Relaxed structures: Fm-3m Cu(111) on P4/mmm TiAlN2(110) [rock salt (100)]

10 cells of Cu(111) on 3 of TiAlN2(110), with [1-21] along [001]; the film is strained by −1.7% and −3.8% in the plane and +1.7% along its normal. The learned potential PET-MAD placed the film on the substrate, for up to three pairs of terminations. DFT then relaxed up to 6 Å on each side of the interface, with the rest of the substrate held and the rest of the film rigid, and the same atoms of each slab alone.

The interface (Al18Cu60N36Ti18), relaxed in r2SCAN+rVV10:
132
Lattice="0 4.2066 0 -12.4028 0 0 0 0 38.4" pbc="T T F"
N -10.337 2.101 7.591
N -6.203 2.101 7.591
N -2.069 2.101 7.591
Al -10.335 0.001 7.808
Al -6.201 0.001 7.808
Al -2.067 0.001 7.808
Ti -8.27 2.103 7.805
Ti -4.135 2.103 7.805
Ti -0.001 2.103 7.805
N -8.271 4.206 7.785
N -4.136 4.206 7.785
N -0.002 4.206 7.785
N -10.337 0 9.816
Al -8.268 0 9.798
N -6.203 0 9.816
Al -4.134 0 9.798
N -2.069 0 9.816
Al 0 0 9.798
Ti -10.338 2.101 9.814
N -8.271 2.102 9.769
Ti -6.204 2.101 9.814
N -4.137 2.102 9.769
Ti -2.069 2.101 9.814
N -0.002 2.102 9.769
N -8.269 0.001 11.846
N -4.135 0.001 11.846
N -0.001 0.001 11.846
Ti -8.27 2.102 11.835
Ti -4.135 2.102 11.835
Ti -0.001 2.102 11.835
Al -10.335 0.001 11.857
Al -6.201 0.001 11.857
Al -2.066 0.001 11.857
N -10.337 2.103 11.858
N -6.203 2.103 11.858
N -2.069 2.103 11.858
Ti -10.336 2.102 13.928
N -8.27 2.103 13.906
Ti -6.2 2.102 13.925
N -4.135 2.103 13.886
Ti -2.071 2.102 13.925
N 0 2.103 13.907
N -10.337 4.206 13.897
Al -8.267 4.206 13.93
N -6.208 4.206 13.887
Al -4.135 4.206 13.911
N -2.062 4.206 13.888
Al -0.002 4.206 13.93
N -8.265 4.205 15.921
N -4.134 4.205 15.868
N -0.002 4.205 15.922
Ti -12.399 2.102 16.019
N -10.336 2.102 16.001
Ti -8.273 2.102 16.018
N -6.201 2.102 15.983
Ti -4.135 2.102 15.996
N -2.068 2.102 15.983
Al -10.335 4.205 16.006
Al -6.182 4.205 15.995
Al -2.087 4.205 15.995
N -10.336 4.204 17.925
N -6.193 4.205 17.923
N -2.076 4.205 17.923
Ti -6.177 2.098 18.03
Ti -2.092 2.098 18.032
Ti -10.335 2.098 18.097
N -8.252 2.1 18.098
N -4.135 2.101 18.068
N -0.017 2.1 18.098
Al -8.253 4.203 18.241
Al -0.015 4.203 18.237
Al -4.135 4.2 18.383
Cu -7.89 2.12 20.29
Cu -0.346 2.12 20.28
Cu -6.576 0.015 20.391
Cu -1.657 0.015 20.402
Cu -11.547 0.022 20.638
Cu -9.088 0.022 20.647
Cu -5.353 2.128 20.639
Cu -2.877 2.128 20.649
Cu -4.116 0.026 20.787
Cu -10.319 2.127 20.751
Cu -6.616 1.393 22.584
Cu -1.615 1.394 22.59
Cu -7.819 3.489 22.59
Cu -0.411 3.488 22.586
Cu -11.577 1.421 22.7
Cu -9.058 1.423 22.702
Cu -10.317 3.547 22.744
Cu -5.375 3.524 22.723
Cu -2.857 3.526 22.726
Cu -4.116 1.451 22.754
Cu -7.829 0.752 24.738
Cu -0.401 0.751 24.739
Cu -6.607 2.855 24.746
Cu -1.623 2.856 24.747
Cu -10.317 0.778 24.78
Cu -5.368 0.771 24.765
Cu -2.863 0.772 24.767
Cu -11.567 2.872 24.762
Cu -9.066 2.872 24.763
Cu -4.115 2.883 24.795
Cu -11.557 0.083 26.854
Cu -9.076 0.083 26.854
Cu -6.596 0.083 26.854
Cu -4.115 0.083 26.854
Cu -1.635 0.083 26.854
Cu -10.317 2.187 26.854
Cu -7.836 2.187 26.854
Cu -5.356 2.187 26.854
Cu -2.875 2.187 26.854
Cu -0.394 2.187 26.854
Cu -11.561 1.494 28.915
Cu -9.08 1.494 28.915
Cu -6.6 1.494 28.915
Cu -4.119 1.494 28.915
Cu -1.639 1.494 28.915
Cu -10.321 3.597 28.915
Cu -7.84 3.597 28.915
Cu -5.359 3.597 28.915
Cu -2.879 3.597 28.915
Cu -0.398 3.597 28.915
Cu -10.32 0.809 30.982
Cu -7.839 0.809 30.982
Cu -5.359 0.809 30.982
Cu -2.878 0.809 30.982
Cu -0.398 0.809 30.982
Cu -11.56 2.912 30.982
Cu -9.08 2.912 30.982
Cu -6.599 2.912 30.982
Cu -4.118 2.912 30.982
Cu -1.638 2.912 30.982

The strained slab of Fm-3m Cu(111) alone (Cu60), relaxed in r2SCAN+rVV10:
60
Lattice="0 4.2066 0 -12.4028 0 0 0 0 24" pbc="T T F"
Cu -10.309 2.043 6.766
Cu -7.828 2.043 6.766
Cu -5.348 2.043 6.766
Cu -2.867 2.043 6.765
Cu -0.387 2.043 6.766
Cu -11.549 4.146 6.766
Cu -9.069 4.146 6.766
Cu -6.588 4.146 6.766
Cu -4.108 4.146 6.766
Cu -1.627 4.146 6.766
Cu -11.55 1.379 8.847
Cu -9.069 1.379 8.847
Cu -6.588 1.379 8.847
Cu -4.108 1.379 8.847
Cu -1.627 1.379 8.847
Cu -10.309 3.482 8.847
Cu -7.829 3.482 8.847
Cu -5.348 3.482 8.847
Cu -2.868 3.482 8.847
Cu -0.387 3.482 8.847
Cu -10.31 0.734 10.936
Cu -7.83 0.734 10.936
Cu -5.349 0.734 10.936
Cu -2.869 0.734 10.936
Cu -0.388 0.734 10.936
Cu -11.551 2.837 10.936
Cu -9.07 2.837 10.936
Cu -6.59 2.837 10.936
Cu -4.109 2.837 10.936
Cu -1.628 2.837 10.936
Cu -11.551 0.052 13.035
Cu -9.07 0.052 13.035
Cu -6.59 0.052 13.035
Cu -4.109 0.052 13.035
Cu -1.629 0.052 13.035
Cu -10.31 2.155 13.035
Cu -7.83 2.155 13.035
Cu -5.349 2.155 13.035
Cu -2.869 2.155 13.035
Cu -0.388 2.155 13.035
Cu -11.555 1.462 15.096
Cu -9.074 1.462 15.096
Cu -6.594 1.462 15.096
Cu -4.113 1.462 15.096
Cu -1.633 1.462 15.096
Cu -10.315 3.565 15.096
Cu -7.834 3.565 15.096
Cu -5.353 3.565 15.096
Cu -2.873 3.565 15.096
Cu -0.392 3.565 15.096
Cu -10.314 0.777 17.163
Cu -7.833 0.777 17.163
Cu -5.353 0.777 17.163
Cu -2.872 0.777 17.163
Cu -0.391 0.777 17.163
Cu -11.554 2.88 17.163
Cu -9.073 2.88 17.163
Cu -6.593 2.88 17.163
Cu -4.112 2.88 17.163
Cu -1.632 2.88 17.163
